Relaxed surfaces of Sc5Se2S6 (P4332)

Miller indices refer to the conventional cell with roughly a = 10.5 Å. A slab's termination, or an adsorbate's site, needn't be the most stable one. Unless it was free, the lattice is the bulk crystal's, which may come from another functional.

A (210) slab (72 S, 60 Sc and 24 Se atoms), relaxed in r2SCAN+rVV10 with the first 76 atoms held:
156
Lattice="10.4246 0 0 0 23.3101 0 0 0 30.0944" pbc="T T F"
S 6.556 5.238 12.067
Sc 9.122 5.245 12.133
S 1.263 5.29 12.084
S 3.949 11.139 12.127
Sc 6.515 11.072 12.133
Se 6.563 16.836 12.112
Sc 3.92 16.895 12.123
Sc 1.292 22.732 12.143
S 3.847 22.681 12.13
S 9.081 11.121 12.179
S 1.366 16.874 12.172
Se 9.074 22.706 12.198
Se 3.861 2.935 13.235
Sc 6.504 2.909 13.289
S 9.059 2.96 13.302
Sc 9.133 8.746 13.309
Se 1.351 8.806 13.32
S 6.578 8.767 13.26
S 3.869 14.52 13.254
S 9.162 14.502 13.306
Sc 1.303 14.569 13.299
Sc 3.909 20.396 13.299
S 6.475 20.351 13.348
S 1.343 20.403 13.365
Se 3.957 6.432 14.4
S 9.184 6.371 14.439
S 3.886 18.073 14.391
Se 1.255 0.647 14.486
Sc 3.898 0.593 14.459
S 6.453 0.58 14.511
Sc 1.314 6.42 14.459
Sc 3.909 12.238 14.464
S 6.492 12.164 14.456
Sc 9.122 12.233 14.479
S 1.327 12.302 14.502
S 9.145 18.027 14.528
Sc 1.303 18.065 14.464
Sc 6.515 18.05 14.459
S 6.539 4.015 15.592
Sc 3.909 4.084 15.615
Sc 9.122 4.079 15.63
S 1.28 4.153 15.638
Sc 6.527 9.897 15.635
S 1.241 15.737 15.583
Se 6.467 15.67 15.609
Sc 9.11 15.724 15.635
Sc 1.303 21.577 15.635
S 3.933 21.6 15.566
Sc 6.515 21.562 15.63
S 3.972 9.946 15.655
Se 9.169 9.885 15.694
S 9.098 21.554 15.704
S 6.556 19.224 16.729
S 1.263 19.276 16.747
Sc 6.515 1.748 16.795
S 3.949 1.815 16.789
S 9.081 1.797 16.841
Se 6.563 7.512 16.774
S 1.366 7.55 16.834
Sc 3.92 7.571 16.785
Sc 1.292 13.408 16.805
S 3.847 13.357 16.792
Sc 9.122 19.231 16.795
Se 9.074 13.382 16.86
S 3.869 5.196 17.916
Se 3.861 16.921 17.897
S 6.578 22.753 17.922
Sc 1.303 5.245 17.961
S 9.162 5.178 17.968
S 6.475 11.027 18.01
S 1.343 11.079 18.027
Sc 3.909 11.072 17.961
Sc 6.504 16.895 17.951
S 9.059 16.946 17.964
Sc 9.133 22.732 17.971
Se 1.351 22.792 17.982
Se 5.528 3.953 7.263
S 1.91 2.762 7.734
S 3.746 23.211 8.18
Se 4.119 12.287 8.466
S 9.052 13.162 8.528
S 9.259 0.496 8.601
S 1.591 6.294 8.613
Sc 1.314 0.597 8.717
Sc 4.204 2.331 8.662
Sc 4.057 6.002 8.723
S 6.505 6.575 8.724
Sc 6.611 12.172 8.88
Se 7.742 19.594 8.884
S 9.173 15.148 9.225
Se 1.303 9.878 9.597
Se 3.673 15.804 9.636
Sc 6.708 4.264 9.716
S 6.587 21.373 9.684
S 9.215 4.05 9.816
Sc 1.375 4.09 9.81
S 6.497 9.942 9.797
S 1.274 21.478 9.83
Sc 9.155 21.767 9.848
Sc 3.818 10.034 9.924
Sc 3.807 21.581 9.947
Sc 1.192 15.636 10.053
S 3.924 4.168 10.297
Se 6.42 1.8 10.69
S 3.959 7.655 10.714
Sc 1.324 7.57 10.829
S 1.278 1.687 10.941
Sc 9.095 1.743 10.916
Sc 3.917 13.448 10.914
S 4.003 19.242 10.932
Sc 6.519 7.556 11.005
S 9.107 7.567 11.042
S 1.286 13.42 10.982
S 6.529 13.388 10.971
Sc 9.115 13.347 11.115
Sc 6.46 19.221 11.169
Sc 1.248 20.406 18.925
Sc 3.903 2.97 18.979
S 1.317 2.929 19.123
S 6.498 2.897 19.113
S 3.894 8.75 19.052
Sc 1.307 8.761 19.089
Sc 9.13 2.869 19.181
Sc 3.882 14.574 19.178
S 6.49 14.63 19.153
S 9.215 20.386 19.163
Sc 6.536 8.747 19.265
S 9.172 8.662 19.38
Se 1.207 14.517 19.405
S 9.137 12.149 19.798
Sc 6.404 0.682 20.041
Sc 9.02 18.046 20.147
Sc 9.031 6.283 20.171
Sc 3.943 17.86 20.247
S 1.285 6.375 20.297
Sc 6.587 12.227 20.284
S 4.003 12.267 20.278
S 6.486 18.149 20.265
Sc 1.496 12.053 20.378
S 1.375 18.254 20.411
Se 8.885 0.513 20.458
Se 6.516 6.439 20.498
S 3.961 1.169 20.87
Sc 1.399 4.145 21.214
Se 2.529 20.034 21.21
S 1.292 9.742 21.37
Sc 9.269 10.315 21.372
Sc 9.416 13.986 21.433
Sc 6.527 15.72 21.378
S 6.804 10.024 21.482
S 4.047 15.821 21.494
S 3.839 3.155 21.566
Se 9.332 4.03 21.629
S 8.959 16.416 21.914
S 7.123 13.555 22.361
Se 0.316 12.364 22.831

A (110) slab (48 S, 40 Sc and 16 Se atoms), relaxed in r2SCAN+rVV10:
104
Lattice="10.4246 0 0 0 14.7426 0 0 0 29.778" pbc="T T F"
S 9.077 0.791 7.19
S 9.166 2.895 7.19
Se 3.654 3.707 7.341
Se 4.165 14.721 7.341
Sc 6.648 0.021 7.847
Sc 1.17 3.664 7.847
Se 6.451 5.716 8.98
Se 1.367 12.712 8.98
Sc 3.909 1.843 9.256
S 1.495 9.133 9.332
S 6.323 9.295 9.332
S 6.531 1.832 9.433
S 1.287 1.853 9.433
S 1.351 5.502 9.408
S 6.468 12.926 9.408
Sc 3.986 5.316 9.481
Sc 3.833 13.112 9.481
Sc 9.122 1.843 9.565
Sc 3.909 9.214 9.703
Sc 6.604 7.355 11.007
Sc 1.214 11.073 11.007
S 3.908 7.252 11.127
S 3.91 11.177 11.127
S 3.924 0.138 11.179
S 3.894 3.548 11.179
Sc 1.304 7.418 11.216
S 9.185 7.358 11.216
Sc 6.514 11.01 11.216
S 9.058 11.07 11.216
Sc 6.506 0.009 11.329
S 9.061 0.045 11.251
S 9.182 3.641 11.251
Sc 1.312 3.677 11.329
Se 6.495 5.476 12.902
S 6.559 9.142 12.91
S 1.26 9.287 12.91
Se 1.324 12.952 12.902
S 1.254 5.53 13.017
Sc 9.122 9.214 12.984
S 6.564 12.898 13.017
S 6.485 1.755 13.133
S 1.334 1.931 13.133
Sc 9.112 5.539 13.051
Sc 9.131 12.889 13.051
Sc 3.909 1.843 13.167
Sc 9.122 1.843 13.159
Se 3.846 7.334 14.819
Sc 6.476 7.325 14.784
S 9.052 7.422 14.834
S 9.191 11.006 14.834
Sc 1.342 11.103 14.784
Se 3.972 11.095 14.819
S 3.979 0.051 14.944
S 3.84 3.635 14.944
Sc 1.264 3.732 14.994
Se 9.059 3.723 14.959
Sc 6.555 14.696 14.994
Se 9.184 14.705 14.959
S 6.546 9.126 16.645
Sc 3.909 9.214 16.619
Sc 9.122 9.214 16.611
S 1.272 9.302 16.645
Sc 3.899 5.518 16.727
Sc 3.919 12.91 16.727
Sc 3.909 1.843 16.794
S 6.466 5.527 16.761
S 1.352 12.902 16.761
S 6.472 1.77 16.868
S 1.347 1.915 16.868
Se 1.282 5.58 16.876
Se 6.536 12.848 16.876
Sc 6.524 7.38 18.449
Sc 1.294 11.048 18.449
S 3.97 7.416 18.527
S 3.848 11.012 18.527
Sc 1.302 0.047 18.562
Sc 6.517 3.638 18.562
S 3.973 3.699 18.562
S 9.107 7.509 18.599
S 9.136 10.919 18.599
S 3.846 14.729 18.562
S 9.12 3.805 18.651
S 9.123 14.623 18.651
Sc 1.392 3.701 18.771
Sc 6.426 14.727 18.771
Sc 9.122 1.843 20.075
Sc 3.909 9.214 20.213
Sc 9.198 5.741 20.297
S 1.319 9.225 20.345
S 6.5 9.204 20.345
Sc 9.045 12.687 20.297
S 1.111 1.762 20.446
S 6.708 1.924 20.446
S 6.563 5.555 20.37
S 1.255 12.874 20.37
Sc 9.122 9.214 20.522
Se 1.239 5.341 20.798
Se 6.58 13.087 20.798
Sc 6.382 7.393 21.932
Sc 1.436 11.036 21.932
Se 8.866 7.35 22.437
Se 9.377 11.079 22.437
S 3.953 8.162 22.588
S 3.865 10.266 22.588

A (111) slab (48 S, 40 Sc and 16 Se atoms), relaxed in r2SCAN+rVV10 with the first 36 atoms held:
104
Lattice="14.7426 0 0 7.3713 12.7675 0 0 0 27.0195" pbc="T T F"
Sc 0 0 12.047
Sc 3.686 0 12.047
Sc 7.387 0 12.047
Sc 12.9 3.192 12.047
Sc 3.678 6.37 12.047
Sc 11.049 6.397 12.047
Sc 5.528 9.576 12.047
S 12.827 5.31 13.525
Se 16.518 5.281 13.524
Se 14.743 8.512 13.469
S 18.473 8.454 13.525
Se 11.057 8.59 13.524
Se 16.653 11.664 13.524
S 12.927 11.771 13.525
S 3.67 2.067 13.597
S 7.387 2.105 13.624
S 11.118 2.145 13.597
S 14.682 2.079 13.551
S 5.501 5.318 13.624
S 9.226 5.345 13.624
S 7.326 8.556 13.597
S 20.344 11.675 13.551
S 9.202 11.781 13.551
Sc 16.578 7.443 15.043
Sc 12.9 7.457 15.043
Sc 14.751 10.635 15.043
Sc 1.835 1.069 15.069
Sc 5.528 1.064 15.056
Sc 9.222 1.05 15.056
Sc 12.9 1.055 15.069
Sc 3.67 4.256 15.056
Sc 7.371 4.256 15.056
Sc 11.057 4.256 15.056
Sc 5.528 7.448 15.056
Sc 9.222 7.461 15.056
Sc 7.379 10.644 15.069
Se 9.128 9.612 7.317
Se 14.612 0.235 7.435
S 11.059 6.248 7.498
S 14.707 6.398 7.508
S 18.489 6.567 7.48
S 16.577 9.554 7.531
S 14.542 12.719 7.472
S 12.891 9.583 7.568
Se 7.349 4.24 7.877
Se 10.576 0.936 8.187
Se 2.854 3.161 8.167
Sc 10.94 8.529 8.806
Sc 7.218 1.845 8.877
Sc 16.494 5.501 8.857
Sc 5.381 5.599 8.891
Sc 14.651 8.517 8.919
Sc 16.458 11.565 8.85
Sc 9.497 5.299 9.021
Sc 12.908 5.57 9.012
Sc 18.204 8.482 9.043
Sc 8.937 11.449 8.957
Sc 12.984 11.521 9.039
Sc 20.144 12.157 9.099
Sc 15.167 2.093 9.157
Se 3.79 3.955 10.232
Se 9.418 1.32 10.254
S 14.694 4.24 10.284
S 18.501 10.668 10.271
S 10.957 10.768 10.322
Se 9.085 7.307 10.434
S 12.813 7.529 10.44
S 7.084 10.746 10.422
S 1.893 0.831 10.531
S 5.585 0.984 10.479
S 13.133 1.26 10.527
S 11.201 4.283 10.478
S 16.567 7.39 10.489
S 5.424 7.464 10.476
S 14.791 10.667 10.484
S 5.565 3.173 16.513
S 9.2 3.221 16.514
S 12.886 3.288 16.518
S 7.351 6.355 16.496
S 11.078 6.375 16.524
S 18.422 6.414 16.512
S 16.574 9.528 16.531
S 20.225 9.524 16.502
S 12.969 9.571 16.5
S 11.104 12.735 16.48
Se 14.74 0.007 16.608
S 14.71 6.406 16.611
S 14.673 12.716 16.56
Se 11.04 0.145 16.785
Se 1.969 3.126 16.791
Se 9.156 9.519 16.752
Sc 7.122 8.394 17.932
Sc 12.839 11.651 17.921
Sc 3.951 1.934 17.959
Sc 11.081 2.463 17.962
Sc 12.812 5.401 17.96
Sc 18.411 8.394 18.106
Sc 14.827 8.475 18.053
S 5.002 0.536 19.59
S 11.689 4.096 19.609
S 5.534 8.03 19.623
S 12.84 7.732 19.688
S 16.58 8.121 19.678
S 13.421 9.656 19.872

A (211) slab (72 S, 60 Sc and 24 Se atoms), relaxed in r2SCAN+rVV10 with the first 86 atoms held:
156
Lattice="14.7426 0 0 0 18.0559 0 0 0 29.8736" pbc="T T F"
Sc 1.851 8.289 11.749
Sc 5.528 8.289 11.736
Sc 9.206 8.276 11.731
Sc 12.9 8.276 11.745
Se 9.282 12.762 11.706
S 12.972 12.763 11.735
S 5.556 12.862 11.743
Sc 12.9 17.304 11.745
S 5.456 3.762 11.773
Se 9.146 3.789 11.784
S 1.831 12.862 11.77
S 0.016 6.817 12.748
Sc 3.678 2.244 12.804
Sc 11.049 2.27 12.813
S 3.746 6.77 12.76
S 7.311 6.817 12.826
S 11.041 6.844 12.786
Sc 0.008 11.285 12.823
Sc 7.379 11.285 12.795
S 3.67 15.726 12.832
S 14.682 15.753 12.792
S 7.387 15.753 12.87
S 11.118 15.8 12.858
Se 1.775 0.725 13.834
S 12.827 0.752 13.845
S 9.202 9.707 13.848
S 5.501 0.726 13.941
S 9.226 0.752 13.95
Sc 5.528 5.266 13.873
S 12.927 9.707 13.875
Se 1.911 9.808 13.912
S 5.601 9.807 13.883
Sc 1.835 14.294 13.887
Sc 5.528 14.294 13.873
Sc 9.222 14.281 13.868
Sc 12.9 14.281 13.882
S 3.731 3.716 14.893
Se 0 3.789 14.859
Se 11.057 3.845 14.937
Sc 0.016 8.276 14.937
Sc 7.371 8.276 14.937
Sc 11.057 8.276 14.937
Se 11.057 12.707 14.937
S 7.326 12.763 14.879
Sc 3.67 17.304 14.937
Sc 7.371 17.304 14.937
Sc 11.057 17.304 14.937
S 7.326 3.788 14.995
Se 0 12.762 15.015
S 3.731 12.835 14.981
S 5.501 15.825 15.933
S 9.226 15.8 15.924
Sc 1.835 2.257 15.987
Sc 5.528 2.257 16.001
Sc 9.222 2.27 16.005
Sc 12.9 2.27 15.992
Se 1.911 6.743 15.962
S 5.601 6.745 15.991
S 9.202 6.844 16.026
S 12.927 6.844 15.998
Sc 5.528 11.285 16.001
Se 1.775 15.827 16.04
S 12.827 15.8 16.029
S 3.67 0.825 17.042
S 7.387 0.798 17.004
S 11.118 0.752 17.016
S 7.311 9.735 17.048
S 14.682 0.798 17.082
Sc 0.008 5.266 17.051
Sc 7.379 5.266 17.078
S 0.016 9.735 17.126
S 11.041 9.707 17.087
S 3.746 9.781 17.113
Sc 3.678 14.307 17.069
Sc 11.049 14.281 17.06
S 1.831 3.689 18.104
S 5.556 3.689 18.131
S 12.972 3.788 18.139
Sc 1.851 8.263 18.124
Sc 5.528 8.263 18.138
Sc 9.206 8.276 18.142
Sc 12.9 8.276 18.129
S 5.456 12.789 18.1
Se 9.146 12.762 18.09
Sc 12.9 17.304 18.129
Se 9.282 3.789 18.168
Se 1.59 0.798 7.269
S 12.41 10.238 7.591
Se 7.401 1.362 8.53
S 13.489 13.766 8.516
S 11.035 3.664 8.582
S 3.816 3.836 8.616
S 14.714 3.852 8.69
Sc 11.344 8.412 8.706
Sc 0.62 17.118 8.778
S 1.963 15.209 9.281
S 13.17 15.711 9.277
Sc 1.872 2.342 9.398
Se 9.293 6.958 9.385
S 5.692 15.312 9.415
Sc 12.918 2.439 9.641
S 2.024 6.899 9.581
Se 3.777 8.325 9.627
Sc 5.406 2.342 9.699
Sc 9.404 2.277 9.722
S 12.948 6.772 9.666
Sc 12.859 11.311 9.674
S 14.614 0.668 10.485
Se 3.674 0.692 10.571
S 11.153 0.75 10.645
Sc 10.963 5.301 10.586
Se 7.224 9.766 10.566
Sc 3.606 5.203 10.686
S 11.117 9.797 10.729
S 14.729 9.841 10.684
Sc 0.074 14.254 10.719
Sc 3.839 14.461 10.704
Sc 14.679 5.178 10.787
Sc 7.293 14.325 10.841
S 1.86 3.762 11.64
S 12.835 3.812 11.699
S 12.835 12.739 18.175
S 1.86 12.79 18.233
Sc 7.293 2.227 19.033
S 11.117 6.754 19.145
Sc 14.679 11.373 19.086
Sc 3.839 2.09 19.17
Sc 0.074 2.297 19.155
S 14.729 6.71 19.189
Sc 3.606 11.348 19.187
S 11.153 15.801 19.228
Se 7.224 6.786 19.307
Sc 10.963 11.25 19.287
Se 3.674 15.859 19.303
S 14.614 15.883 19.389
Sc 12.859 5.24 20.2
Se 3.777 8.226 20.247
S 12.948 9.779 20.208
Sc 12.918 14.112 20.233
Sc 5.406 14.209 20.174
Sc 9.404 14.274 20.152
S 2.024 9.653 20.293
S 5.692 1.24 20.458
Se 9.293 9.594 20.489
Sc 1.872 14.209 20.476
S 13.17 0.84 20.597
S 1.963 1.342 20.593
Sc 0.62 17.49 21.095
Sc 11.344 8.139 21.167
S 14.714 12.699 21.183
S 3.816 12.715 21.258
S 11.035 12.887 21.291
Se 7.401 15.189 21.343
S 13.489 2.786 21.358
S 12.41 6.313 22.283
Se 1.59 15.753 22.605

A (100) slab (72 S, 60 Sc and 24 Se atoms), relaxed in r2SCAN+rVV10 with the first 39 atoms held:
156
Lattice="10.4246 0 0 0 31.2738 0 0 0 25.4495" pbc="T T F"
S 6.475 1.241 12.748
Sc 3.909 1.303 12.725
Sc 1.292 3.909 12.736
S 3.847 3.869 12.701
S 1.241 6.539 12.685
Se 6.467 6.467 12.677
Sc 9.11 6.504 12.725
Sc 1.303 9.122 12.725
Sc 6.515 9.11 12.714
S 3.886 9.162 12.662
Sc 3.909 11.728 12.725
S 6.475 11.665 12.748
Sc 1.292 14.334 12.736
S 3.847 14.294 12.701
Se 6.467 16.892 12.677
Sc 9.11 16.929 12.725
S 1.241 16.963 12.685
Sc 1.303 19.546 12.725
Sc 6.515 19.535 12.714
S 3.886 19.586 12.662
S 6.475 22.09 12.748
Sc 3.909 22.152 12.725
S 3.847 24.718 12.701
Sc 1.292 24.758 12.736
Se 6.467 27.317 12.677
S 1.241 27.388 12.685
Sc 9.11 27.353 12.725
Sc 1.303 29.971 12.725
S 3.886 30.011 12.662
Sc 6.515 29.96 12.714
S 1.343 1.28 12.787
Se 9.074 3.861 12.773
S 9.145 9.059 12.765
S 1.343 11.704 12.787
Se 9.074 14.286 12.773
S 9.145 19.484 12.765
S 1.343 22.129 12.787
Se 9.074 24.711 12.773
S 9.145 29.908 12.765
S 9.279 19.486 6.885
S 9.351 29.68 6.9
S 6.588 16.709 7.066
S 6.502 27.188 7.082
Se 3.746 29.979 7.341
Se 3.786 19.519 7.365
Sc 8.887 21.973 7.354
S 6.919 11.72 7.473
S 4.035 14.379 7.521
S 1.235 16.963 7.544
S 6.493 22.207 7.487
S 9.013 24.729 7.461
Sc 6.553 14.254 7.617
S 9.175 14.352 7.578
Sc 4.057 16.886 7.59
Sc 9.02 17.035 7.644
Sc 6.485 24.746 7.645
S 3.966 24.841 7.607
S 1.31 27.24 7.575
Sc 4.035 27.331 7.61
Sc 8.978 27.392 7.578
Sc 1.216 19.477 7.744
Sc 1.172 29.655 7.66
Sc 9.309 11.838 7.888
Se 0.797 9.727 8.002
Se 0.93 22.174 8.246
Se 7.681 2.697 8.42
S 3.684 6.472 9.619
Se 9.612 22.01 9.884
S 6.579 3.948 9.964
S 9.229 6.466 10.044
Se 6.502 9.014 10.033
Sc 6.555 11.634 10.017
Sc 3.914 14.263 10.014
S 3.918 16.876 10.037
Sc 6.442 22.088 9.997
Sc 3.943 30.001 10.015
Se 6.599 30.084 10.035
S 3.98 1.467 10.088
S 1.353 9.135 10.093
S 3.972 11.666 10.141
S 6.491 14.224 10.085
Sc 1.331 16.862 10.122
S 9.159 16.908 10.092
Sc 3.978 19.51 10.072
Se 6.599 19.522 10.088
S 6.567 24.632 10.133
Sc 3.939 24.774 10.078
Sc 9.175 24.752 10.119
S 9.175 27.288 10.079
S 3.927 27.39 10.078
S 1.345 29.954 10.138
S 1.31 3.926 10.183
Sc 9.152 4.104 10.24
Sc 1.261 6.541 10.183
Sc 3.975 9.048 10.18
S 1.343 14.324 10.199
Sc 9.11 14.344 10.216
S 1.403 19.403 10.201
S 3.974 22.169 10.179
S 1.372 24.823 10.221
Sc 1.326 27.333 10.15
Sc 6.423 1.319 10.305
Sc 3.891 4.073 10.294
Se 9.184 11.705 10.332
S 9.149 1.159 15.195
Sc 6.609 11.692 15.168
Sc 1.136 11.833 15.212
Sc 3.909 14.225 15.15
Sc 6.706 16.99 15.203
Sc 9.208 19.521 15.227
Sc 1.138 22.14 15.236
Sc 6.643 22.08 15.178
Sc 3.901 24.617 15.16
Sc 6.692 27.393 15.201
Sc 9.179 29.875 15.199
Sc 1.36 1.043 15.276
S 3.974 1.377 15.284
Se 3.805 6.489 15.338
Sc 6.452 6.568 15.31
S 9.054 6.562 15.33
S 6.542 9.204 15.29
S 1.281 9.3 15.28
S 3.972 11.791 15.34
S 1.262 19.678 15.283
S 9.072 27.417 15.347
S 1.252 29.913 15.289
Sc 9.119 9.198 15.421
S 9.08 17.039 15.356
S 6.566 19.557 15.355
S 4.015 22.186 15.36
S 6.58 29.953 15.351
Sc 6.57 1.274 15.454
S 6.533 3.91 15.498
Se 1.385 14.402 15.475
S 6.51 14.398 15.532
Se 1.384 24.762 15.479
S 6.517 24.795 15.483
S 9.068 11.715 15.559
Sc 3.978 3.928 15.661
S 9.064 21.995 15.765
Se 1.142 3.749 15.998
Se 5.247 15.543 17.024
Se 5.282 25.908 17.025
Sc 9.214 2.524 17.272
Se 1.35 2.084 17.714
Sc 9.186 6.566 17.808
Sc 1.353 8.75 17.769
S 7.029 1.55 17.891
Sc 3.892 6.644 17.932
S 6.53 6.617 17.885
Sc 6.479 4.075 18.013
S 9.323 9.028 17.972
S 4.056 4.101 18.154
S 1.28 6.418 18.176
Se 3.695 9.132 18.52
S 8.851 4.323 18.859
